Relaxed structures: R-3m RbYS2(11-20) on I4/mmm Bi2O2Se(101)

1 cell of RbYS2(11-20) on 2 of Bi2O2Se(101), with [1-100] along [1-1-1]; the film is strained by −2.4% and −4.4% in the plane and +2.2% along its normal. The learned potential PET-MAD placed the film on the substrate, for up to three pairs of terminations. DFT then relaxed up to 6 Å on each side of the interface, with the rest of the substrate held and the rest of the film rigid, and the same atoms of each slab alone.

The interface (24 Bi, 24 O, 9 Rb, 18 S, 12 Se and 9 Y atoms), relaxed in r2SCAN+rVV10:
96
Lattice="1.9422 6.4131 0 -7.769 0 0 0 0 53.76" pbc="T T F"
Bi -3.9 1.358 6.765
Bi -0.015 1.358 6.765
O -5.828 2.594 6.942
O -1.944 2.594 6.942
Se -3.879 5.837 7.865
Se 0.006 5.837 7.865
O -3.885 2.232 8.745
O -0.001 2.232 8.745
Bi -5.829 3.426 8.954
Bi -1.945 3.426 8.954
Bi -3.886 0.46 10.34
Bi -0.001 0.46 10.34
O -5.827 1.754 10.625
O -1.942 1.754 10.625
Se -3.885 4.706 11.545
Se 0 4.706 11.545
O -3.884 1.205 12.471
O 0 1.205 12.471
Bi -5.827 2.407 12.853
Bi -1.942 2.407 12.853
Bi -5.827 5.828 13.94
Bi -1.942 5.828 13.94
O -5.827 0.617 14.322
O -1.942 0.617 14.322
Se -3.885 3.529 15.248
Se 0 3.529 15.248
O -3.884 0.029 16.173
O 0 0.029 16.173
Bi -5.827 1.231 16.555
Bi -1.942 1.231 16.555
Bi -5.827 4.652 17.642
Bi -1.942 4.652 17.642
O -3.885 5.854 18.024
O 0 5.854 18.024
Se -3.885 2.353 18.95
Se 0 2.353 18.95
O -5.827 5.265 19.875
O -1.942 5.265 19.875
Bi -5.827 0.054 20.257
Bi -1.942 0.054 20.257
Bi -5.827 3.475 21.344
Bi -1.942 3.475 21.344
O -3.885 4.677 21.726
O 0 4.677 21.726
Se -3.945 1.214 22.686
Se -0.014 1.164 22.661
O -5.841 4.04 23.538
O -1.934 4.094 23.623
Bi -3.844 5.238 23.961
Bi 0.03 5.343 23.972
Bi -5.714 2.254 24.874
Bi -1.978 2.386 25.346
O -3.998 3.519 25.451
O 0.175 3.502 25.592
Se -3.85 0.074 26.259
Se 1.781 6.361 26.285
O -2.006 3.217 27.307
Bi 0.243 4.355 27.535
Bi -3.736 4.615 27.715
O -5.65 3.377 28.147
Rb -2.261 1.036 29.099
S -7.075 0.647 29.982
Y -5.382 2.608 30.228
S -3.005 4.052 30.182
S -4.055 1.075 32.063
Y -4.144 5.75 32.096
Rb -1.204 2.455 32.179
S -6.288 4.068 32.17
Rb -0.293 5.774 34.139
S -7.159 0.778 34.197
Y -5.117 2.529 34.201
S -3.059 4.248 34.182
Rb -1.233 2.527 36.25
S -6.204 4 36.249
Y -4.147 5.727 36.249
S -4.031 1.049 36.251
S -7.175 0.793 38.318
Y -5.118 2.52 38.318
S -3.06 4.255 38.319
Rb -0.262 5.733 38.318
S -4.031 1.049 40.388
Rb -1.233 2.527 40.387
S -6.204 4 40.387
Y -4.147 5.727 40.387
Y -5.118 2.522 42.399
Rb -0.262 5.732 42.412
S -7.157 0.791 42.467
S -3.078 4.258 42.469
S -3.97 0.979 44.467
S -6.264 4.073 44.469
Rb -1.231 2.525 44.61
Y -4.145 5.73 44.642
Y -5.117 2.525 46.208
S -7.08 0.91 46.645
S -3.151 4.138 46.642
Rb -0.265 5.731 46.996

The strained slab of R-3m RbYS2(11-20) alone (9 Rb, 18 S and 9 Y atoms), relaxed in r2SCAN+rVV10:
36
Lattice="1.9422 6.4131 0 -7.769 0 0 0 0 30.72" pbc="T T F"
Rb -0.275 5.744 6.683
S -7.089 0.917 7.033
S -3.159 4.145 7.036
Y -5.126 2.534 7.468
Y -4.152 5.739 9.035
Rb -1.238 2.533 9.068
S -3.979 0.989 9.209
S -6.271 4.08 9.209
S -7.165 0.801 11.211
S -3.085 4.266 11.209
Y -5.125 2.531 11.278
Rb -0.27 5.742 11.263
S -4.04 1.058 13.291
Rb -1.242 2.536 13.29
S -6.213 4.009 13.29
Y -4.155 5.736 13.29
S -7.184 0.803 15.359
Y -5.127 2.529 15.358
S -3.069 4.264 15.36
Rb -0.271 5.742 15.359
S -4.04 1.058 17.429
Rb -1.242 2.536 17.428
S -6.213 4.009 17.427
Y -4.155 5.736 17.427
Y -5.127 2.531 19.439
S -7.166 0.8 19.508
S -3.087 4.267 19.509
Rb -0.271 5.741 19.453
S -3.979 0.988 21.507
S -6.273 4.082 21.509
Rb -1.24 2.534 21.65
Y -4.154 5.739 21.682
Y -5.126 2.535 23.249
S -7.089 0.919 23.686
S -3.16 4.147 23.683
Rb -0.274 5.741 24.037
